Relaxed surfaces of Ba2ZrF8 (Pnma)

Miller indices refer to the conventional cell with roughly a = 9.7 Å, b = 5.6 Å, c = 12.0 Å. A slab's termination, or an adsorbate's site, needn't be the most stable one. Unless it was free, the lattice is the bulk crystal's, which may come from another functional.

A (100) slab (16 Ba, 64 F and 8 Zr atoms), relaxed in r2SCAN+rVV10:
88
Lattice="5.5705 0 0 0 11.8876 0 0 0 33.767" pbc="T T F"
F 0.102 10.25 8.186
F 2.684 10.25 8.186
Ba 1.393 7.89 8.52
F 4.178 8.219 8.595
Ba 1.393 0.68 8.743
F 0.108 5.552 8.737
F 2.677 5.552 8.737
F 4.178 0.336 8.808
F 0.093 2.96 8.799
F 2.692 2.96 8.799
Zr 4.178 10.231 9.586
Zr 1.393 4.231 9.702
F 2.825 8.934 10.57
F 5.53 8.934 10.57
F 1.393 6.335 10.767
Ba 4.178 6.556 10.83
F 2.849 11.396 10.756
F 5.507 11.396 10.756
F 1.393 2.192 10.873
F 2.818 4.298 11.218
F 5.538 4.298 11.218
Ba 4.178 1.922 11.52
Ba 1.393 9.989 12.701
F 0.062 7.578 12.988
F 2.724 7.578 12.988
F 0.073 0.472 13.439
F 2.712 0.472 13.439
Ba 1.393 5.254 13.43
F 4.178 9.625 13.375
F 4.178 5.628 13.529
F 0.034 2.951 13.63
F 2.751 2.951 13.63
Zr 4.178 7.638 14.449
Zr 1.393 1.69 14.546
F 2.823 8.895 15.377
F 5.532 8.895 15.377
F 1.393 11.563 15.434
F 2.861 6.411 15.544
F 5.494 6.411 15.544
F 1.393 3.67 15.63
Ba 4.178 11.208 15.551
F 2.845 1.615 16.014
F 5.511 1.615 16.014
Ba 4.178 4.03 16.308
Ba 1.393 7.857 17.459
F 0.059 10.272 17.753
F 2.726 10.272 17.753
F 4.178 8.218 18.137
Ba 1.393 0.68 18.216
F 0.076 5.476 18.223
F 2.709 5.476 18.223
F 4.178 0.325 18.333
F 0.038 2.993 18.39
F 2.747 2.993 18.39
Zr 4.178 10.198 19.221
Zr 1.393 4.25 19.318
F 2.819 8.937 20.137
F 5.536 8.937 20.137
F 1.393 6.26 20.238
Ba 4.178 6.633 20.337
F 2.858 11.415 20.328
F 5.498 11.415 20.328
F 1.393 2.263 20.392
F 2.847 4.31 20.779
F 5.509 4.31 20.779
Ba 4.178 1.898 21.066
Ba 1.393 9.966 22.247
F 0.033 7.59 22.549
F 2.753 7.59 22.549
Ba 1.393 5.331 22.937
F 4.178 9.695 22.894
F 0.064 0.492 23.011
F 2.722 0.492 23.011
F 4.178 5.552 23
F 0.04 2.953 23.197
F 2.745 2.953 23.197
Zr 4.178 7.657 24.065
Zr 1.393 1.657 24.181
F 2.894 6.335 25.03
F 5.462 6.335 25.03
F 2.879 8.927 24.968
F 5.477 8.927 24.968
Ba 4.178 11.208 25.024
F 1.393 11.552 24.959
F 1.393 3.669 25.172
Ba 4.178 3.998 25.247
F 2.887 1.638 25.581
F 5.469 1.638 25.581

A (112) slab (24 Ba, 96 F and 12 Zr atoms), relaxed in r2SCAN+rVV10 with the first 46 atoms held:
132
Lattice="11.0536 0 0 5.6145 15.2942 0 0 0 27.0042" pbc="T T F"
F 11.516 7.755 11.625
F 10.767 13.593 11.64
F 14.727 10.126 11.805
F 3.924 2.196 11.909
F 6.218 0.563 12.103
F 13.842 13.977 12.241
F 8.353 14.053 12.218
F 4.902 12.24 12.271
F 12.333 10.658 12.403
Zr 4.221 0.182 12.464
Ba 6.474 3.228 12.473
F 4.585 5.156 12.616
F 8.621 9.258 12.632
Zr 13.958 11.967 12.719
F 4.987 7.663 12.779
F 8.872 1.569 12.93
F 9.111 4.046 12.946
F 6.999 5.817 12.945
F 12.564 5.824 12.866
Ba 5.829 14.744 13.014
F 11.265 2.264 13.325
Ba 9.523 6.74 13.455
Ba 13.405 8.297 13.481
Ba 6.07 10.025 13.523
Ba 9.952 11.582 13.549
F 2.596 0.763 13.679
Ba 2.592 3.577 13.99
F 4.989 1.459 14.075
F 6.911 12.498 14.138
F 12.476 12.504 14.059
F 10.365 14.275 14.058
F 14.488 10.658 14.225
Zr 5.517 6.355 14.285
F 10.855 9.063 14.372
F 14.89 13.165 14.388
Zr 9.64 2.846 14.54
Ba 13.001 15.094 14.531
F 7.142 7.664 14.601
F 3.52 6.081 14.734
F 5.633 4.345 14.764
F 11.122 4.269 14.787
F 7.643 2.464 14.901
F 9.937 0.831 15.095
F 4.749 8.196 15.199
F 8.708 4.728 15.364
F 7.96 10.566 15.379
F 5.073 3.006 7.762
F 7.06 1.402 7.988
F 6.654 5.205 8.084
F 8.773 3.603 8.196
F 6.529 13.26 8.171
F 10.781 1.441 8.352
F 2.128 0.135 8.474
F 15.193 13.928 8.601
Zr 6.837 3.262 8.719
Ba 9.264 6.213 8.806
F 14.494 9.802 8.76
F 7.356 8.035 9.013
F 7.743 10.658 9.005
F 11.348 12.589 8.986
Zr 5.84 14.971 9.112
F 11.681 4.51 9.231
F 11.885 7.053 9.176
F 9.803 8.785 9.251
Ba 2.958 2.581 9.4
Ba 5.135 11.325 9.645
F 3.105 5.243 9.741
Ba 8.953 13.003 9.699
Ba 12.261 9.814 9.834
Ba 12.814 14.576 9.854
F 5.362 3.676 10.138
F 7.533 2.085 10.308
F 7.704 4.595 10.313
F 4.174 0.256 10.354
Ba 5.428 6.555 10.351
F 9.807 0.175 10.549
Zr 8.266 9.361 10.513
F 1.101 0.994 10.629
F 13.695 12.104 10.63
F 6.332 13.677 10.608
Ba 10.138 2.818 10.734
Zr 12.454 5.883 10.754
F 9.886 10.703 10.842
F 6.233 9.106 10.947
F 2.874 7.35 11.002
F 10.434 5.495 11.131
F 8.44 7.351 11.082
F 1.644 3.85 11.393
F 7.502 11.183 11.427
F 11.973 7.138 15.577
F 6.778 14.472 15.611
F 11.035 10.97 15.922
F 9.041 12.827 15.873
F 5.547 10.972 16.002
F 13.243 9.216 16.057
F 9.59 7.619 16.162
Ba 3.722 0.209 16.27
Zr 7.022 12.439 16.251
F 1.707 2.033 16.375
F 2.089 4.645 16.396
F 5.781 6.217 16.374
F 4.053 2.852 16.455
Zr 11.209 8.961 16.492
F 6.328 0.943 16.696
F 9.687 2.771 16.65
Ba 14.047 11.767 16.653
F 11.771 13.726 16.691
F 14.113 14.646 16.866
Ba 6.661 3.745 17.15
Ba 7.214 8.507 17.17
Ba 10.522 5.319 17.306
F 5.317 13.078 17.264
Ba 3.287 6.996 17.359
Ba 10.903 0.446 17.604
F 9.672 9.537 17.753
F 7.59 11.268 17.828
F 7.795 13.811 17.774
Zr 2.582 3.35 17.893
F 8.127 5.733 18.018
F 11.732 7.664 17.999
F 12.119 10.287 17.992
F 4.981 8.519 18.244
Ba 10.212 12.108 18.198
Zr 12.639 15.059 18.285
F 4.283 4.394 18.403
F 11.733 2.893 18.53
F 3.08 1.586 18.652
F 1.893 5.062 18.833
F 10.702 14.719 18.808
F 12.822 13.117 18.92
F 6.801 1.625 19.016
F 8.788 0.021 19.242

A (011) slab (24 Ba, 96 F and 12 Zr atoms), relaxed in r2SCAN+rVV10:
132
Lattice="9.5474 0 0 0 13.1281 0 0 0 30.3972" pbc="T T F"
F 8.558 3.718 8.12
F 5.763 10.282 8.12
F 5.661 4.918 8.247
F 8.66 11.482 8.247
Ba 8.737 1.079 8.489
Ba 5.584 7.643 8.489
F 6.352 2.524 8.761
F 7.843 6.184 8.807
F 7.969 9.088 8.761
F 6.479 12.748 8.807
F 3.395 6.215 8.936
F 1.379 12.779 8.936
Ba 3.553 3.575 9.302
Ba 1.221 10.139 9.302
F 3.879 0.928 9.377
F 0.895 7.492 9.377
Zr 7.221 4.357 9.492
Zr 7.1 10.921 9.492
F 1.373 1.936 9.896
F 3.4 8.501 9.896
F 1.403 4.973 9.972
F 3.37 11.537 9.972
F 8.195 2.68 10.465
F 6.126 9.244 10.465
Zr 2.437 0.224 10.644
F 6.017 6.293 10.59
Zr 2.337 6.788 10.644
F 8.304 12.857 10.59
F 5.727 3.765 10.839
F 8.594 10.329 10.839
Ba 6.051 1.085 11.147
Ba 8.27 7.649 11.147
F 8.16 5.022 11.203
F 6.161 11.586 11.203
F 3.381 5.121 11.395
F 1.393 11.685 11.395
F 3.341 2.082 11.519
F 1.432 8.646 11.519
F 0.925 6.262 12.066
F 3.849 12.826 12.066
F 1.326 0.835 12.33
Ba 0.576 3.497 12.251
F 3.448 7.399 12.33
Ba 4.198 10.061 12.251
F 8.239 1.56 13.009
F 6.082 8.124 13.009
Ba 5.365 5.418 13.128
Ba 8.956 11.982 13.128
F 5.626 2.649 13.302
F 8.695 9.213 13.302
F 6.221 0.276 13.794
F 8.1 6.84 13.794
F 7.98 3.851 13.937
F 6.341 10.415 13.937
F 3.241 3.87 13.985
F 1.532 10.434 13.985
Ba 3.412 1.214 14.225
Ba 1.362 7.778 14.225
F 0.84 5.136 14.474
F 3.934 11.7 14.474
Zr 7.094 2.112 14.655
Zr 7.227 8.676 14.655
F 1.227 2.659 14.899
F 3.546 9.223 14.899
F 3.416 6.116 15.021
F 1.358 12.68 15.021
F 8.19 0.448 15.377
F 6.131 7.012 15.377
F 6.001 3.905 15.498
F 8.32 10.469 15.498
Zr 2.32 4.452 15.742
Zr 2.454 11.016 15.742
F 5.613 1.429 15.923
F 8.708 7.993 15.923
Ba 8.186 5.35 16.172
Ba 6.135 11.914 16.172
F 8.015 2.695 16.412
F 6.306 9.259 16.412
F 3.206 2.713 16.46
F 1.567 9.277 16.46
F 1.448 6.288 16.603
F 3.326 12.852 16.603
F 0.852 3.915 17.096
F 3.921 10.479 17.096
Ba 0.591 1.146 17.269
Ba 4.183 7.71 17.269
F 3.465 5.004 17.388
F 1.308 11.568 17.388
Ba 5.35 3.067 18.146
F 6.1 5.729 18.067
Ba 8.971 9.631 18.146
F 8.221 12.293 18.067
F 5.699 0.302 18.331
F 8.622 6.866 18.331
F 8.115 4.482 18.878
F 6.206 11.046 18.878
F 8.155 1.443 19.002
F 6.166 8.007 19.002
F 3.386 1.542 19.195
F 1.388 8.106 19.195
Ba 1.277 5.479 19.25
Ba 3.496 12.043 19.25
F 0.953 2.799 19.558
F 3.82 9.363 19.558
F 1.243 0.272 19.807
Zr 7.211 6.34 19.753
F 3.531 6.836 19.807
Zr 7.11 12.904 19.753
F 3.421 3.884 19.932
F 1.352 10.448 19.932
F 6.177 1.591 20.426
F 8.144 8.155 20.426
F 6.147 4.628 20.502
F 8.174 11.192 20.502
Zr 2.447 2.207 20.905
Zr 2.327 8.772 20.905
F 8.652 5.636 21.02
F 5.669 12.2 21.02
Ba 8.327 2.989 21.095
Ba 5.994 9.553 21.095
F 8.168 0.349 21.461
F 6.153 6.913 21.461
F 3.069 0.38 21.591
F 1.578 4.041 21.636
F 1.705 6.944 21.591
F 3.196 10.605 21.636
Ba 3.963 5.485 21.909
Ba 0.81 12.049 21.909
F 0.887 1.646 22.15
F 3.886 8.21 22.15
F 3.784 2.846 22.278
F 0.99 9.41 22.278

A (111) slab (24 Ba, 96 F and 12 Zr atoms), relaxed in r2SCAN+rVV10 with the first 49 atoms held:
132
Lattice="11.0536 0 0 2.8072 12.8244 0 0 0 29.2244" pbc="T T F"
Ba 2.351 7.385 12.272
F 3.434 9.86 12.295
F 4.585 4.128 12.36
F 1.51 4.84 12.404
F 3.924 1.091 12.547
F 6.999 4.856 12.482
Ba 9.523 5.888 12.701
Ba 6.474 2.242 12.786
F 10.855 8.378 12.901
F 9.111 3.163 13
F 9.025 12.41 13.209
F 7.96 10.109 13.426
F 7.142 7.106 13.528
Zr 5.517 5.761 13.608
F 8.872 0.788 13.706
Zr 7.028 12.15 13.666
F 5.546 10.717 13.845
F 11.265 1.569 13.882
F 4.749 7.789 13.945
F 11.035 10.651 13.889
Ba 2.592 3.019 14.135
F 3.52 5.631 14.116
F 2.094 8.999 14.424
Ba 3.022 11.611 14.405
F 11.919 6.841 14.595
F 2.596 0.236 14.658
F 11.122 3.913 14.695
F 5.633 3.978 14.651
F 4.989 1.017 14.834
Zr 9.64 2.479 14.874
Zr 11.151 8.868 14.932
F 9.526 7.524 15.012
F 8.708 4.521 15.114
F 7.643 2.22 15.331
F 7.558 11.466 15.54
F 5.813 6.252 15.639
Ba 7.145 8.742 15.839
Ba 10.194 12.387 15.754
F 9.937 0.714 15.993
F 4.104 9.79 16.135
F 9.669 9.773 16.058
F 2.18 4.769 16.245
F 12.083 10.501 16.18
Ba 3.263 7.245 16.268
Ba 10.598 5.58 16.732
F 1.778 2.323 16.82
F 11.681 8.055 16.755
F 9.757 3.035 16.864
F 4.192 3.051 16.942
F 7.598 8.677 7.601
F 9.83 6.595 7.911
F 6.656 2.858 7.975
F 7.405 5.795 8.035
F 5.033 0.674 8.368
Ba 9.306 4 8.417
F 11.916 4.998 8.534
F 8.771 1.376 8.639
Ba 12.243 7.743 8.64
F 13.238 10.199 8.574
Zr 8.285 7.516 8.96
F 9.864 12.058 9.017
F 9.948 8.804 9.095
Zr 6.801 1.213 9.186
F 0.637 2.597 9.283
F 3.068 12.496 9.453
F 3.124 3.384 9.624
F 6.35 7.412 9.678
Ba 5.506 4.812 9.838
Ba 2.861 0.634 10.048
F 4.948 10.778 9.989
F 2.852 5.802 10.109
F 3.547 8.621 10.111
F 7.66 3.004 10.304
F 8.589 5.868 10.254
F 5.345 2.017 10.427
Zr 1.422 4.265 10.377
Zr 2.942 10.661 10.386
F 11.495 6.341 10.701
F 12.278 9.274 10.751
F 10.456 4.024 10.857
F 8.341 8.434 10.88
F 7.509 0.572 11.047
Ba 10.176 1.342 11.248
Ba 9.979 10.573 11.369
F 12.455 11.629 11.393
F 1.642 2.511 11.572
F 6.996 11.612 11.623
F 4.963 6.561 11.784
Ba 5.965 9.06 11.775
F 3.84 12.33 11.828
F 3.994 12.125 16.929
Ba 6.721 4.072 17.156
Ba 3.753 0.453 17.294
F 6.416 1.325 17.506
F 8.042 6.521 17.478
F 6.232 10.598 17.677
F 5.174 8.301 17.835
F 4.368 5.307 17.933
Zr 2.717 3.945 18.096
Zr 4.212 10.384 18.149
F 8.886 11.738 18.142
F 8.243 8.811 18.321
F 11.274 12.55 18.29
F 1.949 6.012 18.372
F 2.768 8.859 18.399
Ba 11.018 1.158 18.456
F 11.76 3.839 18.637
Ba 11.186 9.869 18.719
F 10.428 7.193 18.943
F 2.512 11.276 18.905
F 2.749 2.177 19.086
F 9.189 5.032 19.127
F 4.978 12.08 19.211
Zr 6.948 0.662 19.426
F 8.685 1.914 19.377
F 6.289 2.738 19.501
Zr 8.406 7.067 19.501
F 6.792 5.666 19.686
F 4.963 0.404 19.833
Ba 4.347 7.018 20.003
F 4.786 9.693 19.995
F 3.062 4.526 20.055
Ba 7.412 10.604 20.098
F 9.967 11.652 20.404
F 6.846 8.009 20.481
F 9.301 8.745 20.521
Ba 11.636 5.524 20.736
Ba 8.05 3.686 21.165
F 8.988 6.258 21.308
F 7.219 1.214 21.364
F 2.328 7.157 21.391
F 10.444 3.505 21.579

A (012) slab (24 Ba, 96 F and 12 Zr atoms), relaxed in r2SCAN+rVV10 with the first 50 atoms held:
132
Lattice="9.5474 0 0 0 16.2922 0 0 0 28.9487" pbc="T T F"
F 8.112 10.771 12.225
F 0.862 8.913 12.305
F 3.911 0.68 12.397
F 8.685 13.18 12.487
F 5.636 4.947 12.579
F 3.338 3.089 12.659
F 6.02 7.44 12.92
Ba 1.34 11.503 12.91
F 1.337 1.611 13.081
F 3.437 9.656 13.19
Ba 8.983 15.85 13.167
Zr 2.325 7.866 13.32
F 3.25 6.02 13.446
F 8.024 5.987 13.415
F 1.524 14.114 13.501
F 6.297 14.082 13.471
Zr 7.223 12.235 13.597
Ba 0.564 4.251 13.749
F 6.11 10.446 13.727
F 8.211 2.198 13.835
Ba 8.207 8.599 14.006
F 3.528 12.662 13.997
F 6.209 0.721 14.257
F 3.911 15.154 14.337
F 0.862 6.922 14.43
F 5.636 3.129 14.519
F 8.685 11.189 14.611
F 1.435 9.33 14.691
Ba 3.433 1.452 14.943
F 8.301 13.681 14.952
F 3.437 7.853 15.113
Ba 5.338 5.799 15.2
F 1.337 15.897 15.222
F 6.297 12.229 15.448
Zr 2.449 14.108 15.352
F 8.024 4.031 15.503
F 3.25 4.063 15.533
F 1.524 12.261 15.478
Zr 7.098 2.184 15.629
F 8.211 0.395 15.759
Ba 4.21 10.493 15.781
F 6.11 8.44 15.867
F 1.246 2.611 16.029
Ba 6.114 14.84 16.038
F 8.112 6.962 16.29
F 0.862 5.104 16.37
F 3.911 13.163 16.462
F 5.636 1.138 16.644
F 8.685 9.37 16.551
F 3.338 15.572 16.724
F 8.262 14.716 8.224
F 8.646 0.901 8.344
F 0.865 12.561 8.339
F 1.94 9.958 8.394
F 3.335 13.337 8.518
F 4.329 10.865 8.94
Ba 1.394 15.253 8.866
F 1.401 5.635 9.185
F 6.102 1.196 9.271
Zr 2.51 11.672 9.302
Ba 9.126 3.563 9.361
F 1.441 1.633 9.455
F 7.648 9.902 9.532
F 6.167 14.455 9.618
Zr 7.437 16.079 9.578
F 8.28 6.039 9.85
Ba 0.382 8.155 9.826
Ba 8.139 12.34 9.826
F 3.433 0.081 10.033
F 6.283 4.459 10.232
F 3.865 2.701 10.259
F 5.6 6.923 10.43
F 0.846 10.925 10.411
F 1.909 13.313 10.629
F 8.865 14.978 10.594
F 8.342 1.331 10.818
Ba 3.409 5.273 10.798
Ba 5.491 9.55 11.146
F 3.384 11.397 11.15
F 1.351 3.444 11.192
Zr 2.459 1.614 11.265
F 3.197 7.926 11.389
F 1.449 16.105 11.415
Zr 7.056 5.988 11.542
F 7.956 7.88 11.473
F 6.582 16.025 11.52
F 8.235 4.197 11.739
Ba 4.308 14.379 11.724
F 6.125 12.258 11.751
Ba 6.069 2.343 11.929
F 1.249 6.443 11.989
F 6.022 3.607 16.96
Ba 1.295 7.708 17.019
F 3.462 5.853 17.21
Ba 9.081 11.964 17.225
F 1.352 14.085 17.198
Zr 2.282 4.062 17.407
F 1.808 10.318 17.429
F 3.182 2.17 17.476
F 6.223 10.238 17.533
F 7.971 2.124 17.56
Zr 7.232 8.436 17.684
Ba 0.717 0.501 17.803
F 6.124 6.607 17.756
F 8.158 14.946 17.799
F 3.568 8.72 18.131
Ba 8.183 4.778 18.151
F 6.683 13.03 18.32
F 4.092 11.365 18.355
F 0.826 3.127 18.519
F 5.62 15.418 18.538
F 1.509 5.592 18.717
F 8.639 7.35 18.69
F 8.207 9.97 18.915
Ba 5.156 1.896 19.123
F 3.506 4.011 19.099
Ba 3.365 14.003 19.123
F 1.393 11.888 19.331
F 2.874 0.149 19.417
Zr 2.663 10.264 19.371
F 6.215 8.418 19.494
Ba 4.352 6.488 19.587
Zr 7.284 14.671 19.646
F 1.329 8.854 19.678
F 6.175 4.416 19.763
F 9.103 15.478 20.008
Ba 6.167 11.09 20.083
F 8.109 13.006 20.431
F 6.714 0.093 20.554
F 3.872 9.15 20.604
F 5.639 13.782 20.61
F 3.488 11.627 20.725
